Relaxed structures: Fm-3m SrO(100) on Pmc21 AlInN2(110) [wurtzite (10-10)]

8 cells of SrO(100) on 3 of AlInN2(110), with [01-3] along [1-11]; the film is strained by +4.9% and −3.9% in the plane and +0.0% along its normal. The learned potential PET-MAD placed the film on the substrate, for up to three pairs of terminations. DFT then relaxed up to 6 Å on each side of the interface, with the rest of the substrate held and the rest of the film rigid, and the same atoms of each slab alone.

The interface (42 Al, 42 In, 84 N, 56 O and 56 Sr atoms), relaxed in r2SCAN+rVV10:
280
Lattice="5.3682 6.6342 0 -10.7364 6.6342 0 0 0 50.4" pbc="T T F"
N -0.844 0.825 7.247
N -6.212 7.46 7.247
N -0.844 7.46 7.247
N -5.913 4.432 7.261
In -2.584 4.369 7.285
N -0.544 4.432 7.261
In 2.784 4.369 7.285
In -2.584 11.003 7.285
N -5.913 11.066 7.261
Al -7.938 7.622 7.556
Al -2.57 7.622 7.556
Al 2.799 7.622 7.556
In -0.044 2.567 8.046
N -8.885 6.121 7.986
N -3.517 6.121 7.986
N 1.851 6.121 7.986
In -5.412 9.202 8.046
In -0.044 9.202 8.046
Al -5.41 6.021 8.056
Al -0.041 6.021 8.056
Al -5.41 12.655 8.056
N -3.248 2.564 8.221
N -8.616 9.199 8.221
N -3.248 9.199 8.221
In -8.046 5.978 10.047
In -2.678 5.978 10.047
In 2.69 5.978 10.047
N -5.87 6.08 9.981
N -0.502 6.08 9.981
N 4.867 6.08 9.981
N -0.8 2.471 10.106
Al -2.668 2.615 10.092
N -6.168 9.105 10.106
N -0.8 9.105 10.106
Al -8.036 9.249 10.092
Al -2.668 9.249 10.092
N -8.851 7.754 10.88
N -3.482 7.754 10.88
N 1.886 7.754 10.88
Al -0.002 1.007 10.96
In -5.391 4.237 10.98
In -0.022 4.237 10.98
Al -5.37 7.642 10.96
Al -0.002 7.642 10.96
In -5.39 10.871 10.98
N -3.205 4.17 11.051
N 2.163 4.17 11.051
N -3.205 10.804 11.051
N -0.499 1.065 12.816
N -5.867 7.7 12.816
N -0.499 7.7 12.816
Al -2.673 4.236 12.9
Al 2.695 4.236 12.9
In -8.048 7.63 12.855
In -2.68 7.63 12.855
In 2.688 7.63 12.855
Al -2.673 10.87 12.9
N -6.165 4.103 12.975
N -0.796 4.103 12.975
N -6.165 10.738 12.975
N -3.481 2.763 13.74
N 1.888 2.763 13.74
N -3.481 9.397 13.74
Al 0.011 2.63 13.816
Al -5.357 9.264 13.816
Al 0.011 9.264 13.816
N -8.551 5.801 13.899
N -3.183 5.801 13.899
N 2.185 5.801 13.899
In -5.364 5.87 13.86
In 0.004 5.87 13.86
In -5.364 12.504 13.86
In -2.68 2.626 15.711
N -0.499 2.695 15.672
In -8.048 9.26 15.711
N -5.867 9.329 15.672
In -2.68 9.26 15.711
N -0.499 9.329 15.672
N -6.165 5.733 15.831
N -0.796 5.733 15.831
N 4.572 5.733 15.831
Al -8.041 5.865 15.755
Al -2.673 5.865 15.755
Al 2.695 5.865 15.755
N -3.48 4.392 16.596
N 1.888 4.392 16.596
N -3.48 11.026 16.596
In 0.004 0.865 16.716
Al -5.357 4.26 16.672
Al 0.011 4.26 16.672
In -5.364 7.499 16.716
In 0.004 7.499 16.716
Al -5.357 10.894 16.672
N -8.551 7.43 16.755
N -3.183 7.43 16.755
N 2.185 7.43 16.755
N -5.867 4.324 18.527
N -0.499 4.324 18.527
N -5.867 10.959 18.527
In -2.68 4.255 18.567
In 2.688 4.255 18.567
Al -8.041 7.495 18.611
Al -2.673 7.495 18.611
Al 2.695 7.495 18.611
In -2.68 10.89 18.567
N -0.796 0.728 18.687
N -6.165 7.362 18.687
N -0.796 7.362 18.687
Al -5.357 5.889 19.527
Al 0.011 5.889 19.527
N -8.849 6.022 19.452
N -3.48 6.022 19.452
N 1.888 6.022 19.452
Al -5.357 12.524 19.527
N -3.183 2.426 19.611
In 0.004 2.495 19.572
N -8.551 9.06 19.611
In -5.364 9.129 19.572
N -3.183 9.06 19.611
In 0.004 9.129 19.572
N -0.561 5.974 21.344
Al -2.687 2.495 21.443
In 2.705 5.887 21.41
N -5.853 5.951 21.429
N -5.862 12.56 21.366
N -0.794 2.379 21.536
In -8.042 5.897 21.45
In -2.753 5.881 21.457
Al -8.036 9.116 21.459
Al -2.683 9.115 21.485
N -6.152 9.024 21.565
N -0.803 8.981 21.558
N 1.859 7.648 22.222
Al 0.037 0.856 22.286
In -0.041 4.208 22.345
N -8.83 7.67 22.34
N 2.146 4.053 22.383
Al -0.004 7.486 22.369
Al -5.365 7.553 22.417
N -3.49 7.654 22.353
N -3.193 4.019 22.47
In -5.386 4.079 22.481
N -3.146 10.69 22.455
In -5.306 10.772 22.479
N -0.565 0.979 24.079
Al 2.715 4.124 24.198
N -0.467 7.428 24.235
In 2.637 7.627 24.186
N -5.921 7.656 24.346
Al -2.725 4.049 24.384
N -0.81 4.052 24.434
In -8.115 7.527 24.433
In -2.647 7.492 24.356
N -6.166 10.635 24.443
Al -2.74 10.777 24.384
N -6.192 3.956 24.539
Al 0.165 2.54 24.602
In -5.261 5.779 25.044
N 2.407 5.728 25.118
N -3.541 2.612 25.244
N 1.837 2.767 25.175
N -3.203 5.619 25.249
N -8.826 5.688 25.198
N -3.405 9.261 25.169
In 0.323 5.652 25.328
Al -0.009 8.965 25.264
Al -5.225 9.259 25.311
In -5.643 12.531 25.312
O -0.386 8.57 27.015
O -5.481 9.537 27.086
Sr 3.033 3.956 27.296
O 4.548 6.601 27.364
Sr 2.104 7.623 27.429
O 0.597 5.137 27.499
Sr -1.816 5.644 27.623
Sr -2.794 9.145 27.57
Sr -9.136 5.967 27.747
Sr -0.045 2.507 27.76
Sr -4.687 4.141 27.775
Sr -6.16 7.372 27.93
O -2.344 3.28 28.041
O -6.95 4.967 27.985
O -8.486 8.278 28.045
O -3.85 6.781 28.052
O 3.272 4.204 30.23
Sr 0.906 5.042 30.175
Sr 4.28 6.58 30.211
O 1.915 7.421 30.173
O -0.075 2.476 30.28
O -4.793 4.037 30.332
O -1.403 5.878 30.304
Sr -0.425 8.277 30.316
O -2.767 9.148 30.307
Sr -5.139 9.951 30.325
O -4.157 12.328 30.302
Sr -2.425 3.276 30.382
Sr -7.127 4.916 30.376
Sr -3.752 6.672 30.391
O -6.109 7.54 30.396
Sr -8.46 8.377 30.395
Sr -0.085 2.487 32.885
O -2.434 3.316 32.885
Sr -4.782 4.145 32.885
Sr 3.27 4.145 32.885
O -7.131 4.975 32.885
O 0.921 4.975 32.885
Sr -1.427 5.804 32.885
O -3.776 6.633 32.885
O 4.276 6.633 32.885
Sr -6.125 7.463 32.885
Sr 1.928 7.462 32.885
O -8.473 8.292 32.885
O -0.421 8.292 32.885
Sr -2.769 9.121 32.885
O -5.118 9.95 32.885
Sr -4.111 12.438 32.885
O -0.085 2.487 35.46
Sr -2.434 3.316 35.46
O -4.782 4.145 35.46
O 3.27 4.145 35.46
Sr -7.131 4.975 35.46
Sr 0.921 4.975 35.46
O -1.427 5.804 35.46
Sr -3.776 6.633 35.46
Sr 4.276 6.633 35.46
O -6.125 7.463 35.46
O 1.928 7.462 35.46
Sr -8.473 8.292 35.46
Sr -0.421 8.292 35.46
O -2.769 9.121 35.46
Sr -5.118 9.95 35.46
O -4.111 12.438 35.46
Sr -0.085 2.487 38.036
O -2.434 3.316 38.036
Sr -4.782 4.145 38.036
Sr 3.27 4.145 38.036
O -7.131 4.975 38.036
O 0.921 4.975 38.036
Sr -1.427 5.804 38.036
O -3.776 6.633 38.036
O 4.276 6.633 38.036
Sr -6.125 7.463 38.036
Sr 1.928 7.462 38.036
O -8.473 8.292 38.036
O -0.421 8.292 38.036
Sr -2.769 9.121 38.036
O -5.118 9.95 38.036
Sr -4.111 12.438 38.036
O -0.089 2.481 40.613
Sr -2.434 3.32 40.611
O -4.786 4.14 40.613
O 3.267 4.14 40.613
Sr -7.131 4.979 40.611
Sr 0.921 4.979 40.611
O -1.431 5.798 40.613
Sr -3.776 6.638 40.611
Sr 4.277 6.638 40.611
O -6.128 7.457 40.613
O 1.925 7.457 40.613
Sr -8.473 8.296 40.611
Sr -0.421 8.296 40.611
O -2.773 9.115 40.613
Sr -5.118 9.955 40.611
O -4.115 12.432 40.613
O -2.437 3.306 43.087
O -7.134 4.965 43.087
O 0.919 4.965 43.087
O -3.779 6.624 43.087
O 4.274 6.624 43.087
O -8.476 8.282 43.087
O -0.424 8.282 43.087
O -5.121 9.941 43.087
Sr -0.086 2.485 43.157
Sr -4.783 4.143 43.157
Sr 3.269 4.143 43.157
Sr -1.428 5.802 43.157
Sr -6.125 7.461 43.157
Sr 1.927 7.46 43.157
Sr -2.77 9.119 43.157
Sr -4.112 12.436 43.157

The strained slab of Fm-3m SrO(100) alone (56 O and 56 Sr atoms), relaxed in r2SCAN+rVV10:
112
Lattice="5.3682 6.6342 0 -10.7364 6.6342 0 0 0 28.8" pbc="T T F"
Sr -0.082 2.489 6.715
Sr -4.779 4.148 6.715
Sr 3.274 4.148 6.715
Sr -1.424 5.807 6.715
Sr -6.121 7.465 6.715
Sr 1.932 7.465 6.715
Sr -2.766 9.124 6.715
Sr -4.108 12.441 6.715
O -2.431 3.315 6.775
O -7.128 4.974 6.775
O 0.924 4.974 6.775
O -3.773 6.632 6.775
O 4.279 6.632 6.775
O -8.47 8.291 6.775
O -0.418 8.291 6.775
O -5.115 9.949 6.775
O -0.082 2.49 9.232
O -4.779 4.148 9.232
O 3.273 4.148 9.232
O -1.424 5.807 9.232
O -6.121 7.465 9.232
O 1.931 7.465 9.232
O -2.766 9.124 9.232
O -4.108 12.441 9.232
Sr -2.431 3.318 9.259
Sr -7.128 4.977 9.259
Sr 0.925 4.977 9.259
Sr -3.773 6.636 9.259
Sr 4.28 6.636 9.259
Sr -8.47 8.294 9.259
Sr -0.417 8.294 9.259
Sr -5.115 9.953 9.259
Sr -0.081 2.49 11.825
O -2.43 3.32 11.825
Sr -4.778 4.149 11.825
Sr 3.274 4.149 11.825
O -7.127 4.978 11.825
O 0.925 4.978 11.825
Sr -1.423 5.807 11.825
O -3.772 6.637 11.825
O 4.281 6.637 11.825
Sr -6.12 7.466 11.825
Sr 1.932 7.466 11.825
O -8.469 8.295 11.825
O -0.417 8.295 11.825
Sr -2.765 9.124 11.825
O -5.114 9.954 11.825
Sr -4.107 12.442 11.825
O -0.081 2.49 14.4
Sr -2.43 3.32 14.4
O -4.778 4.149 14.4
O 3.274 4.149 14.4
Sr -7.127 4.978 14.4
Sr 0.925 4.978 14.4
O -1.423 5.807 14.4
Sr -3.772 6.637 14.4
Sr 4.281 6.637 14.4
O -6.12 7.466 14.4
O 1.932 7.466 14.4
Sr -8.469 8.295 14.4
Sr -0.417 8.295 14.4
O -2.765 9.124 14.4
Sr -5.114 9.954 14.4
O -4.107 12.442 14.4
Sr -0.081 2.49 16.976
O -2.43 3.32 16.976
Sr -4.778 4.149 16.976
Sr 3.274 4.149 16.976
O -7.127 4.978 16.976
O 0.925 4.978 16.976
Sr -1.423 5.807 16.976
O -3.772 6.637 16.976
O 4.281 6.637 16.976
Sr -6.12 7.466 16.976
Sr 1.932 7.466 16.976
O -8.469 8.295 16.976
O -0.417 8.295 16.976
Sr -2.765 9.124 16.976
O -5.114 9.954 16.976
Sr -4.107 12.442 16.976
O -0.084 2.485 19.553
Sr -2.429 3.324 19.551
O -4.781 4.143 19.553
O 3.271 4.143 19.553
Sr -7.127 4.982 19.551
Sr 0.926 4.982 19.551
O -1.426 5.802 19.553
Sr -3.771 6.641 19.551
Sr 4.281 6.641 19.551
O -6.124 7.46 19.553
O 1.929 7.46 19.553
Sr -8.469 8.3 19.551
Sr -0.416 8.3 19.551
O -2.768 9.119 19.553
Sr -5.114 9.958 19.551
O -4.11 12.436 19.553
O -2.432 3.31 22.027
O -7.13 4.968 22.027
O 0.923 4.968 22.027
O -3.775 6.627 22.027
O 4.278 6.627 22.027
O -8.472 8.286 22.027
O -0.419 8.285 22.027
O -5.117 9.944 22.027
Sr -0.082 2.488 22.097
Sr -4.779 4.147 22.097
Sr 3.273 4.147 22.097
Sr -1.424 5.805 22.097
Sr -6.121 7.464 22.097
Sr 1.931 7.464 22.097
Sr -2.766 9.123 22.097
Sr -4.108 12.44 22.097
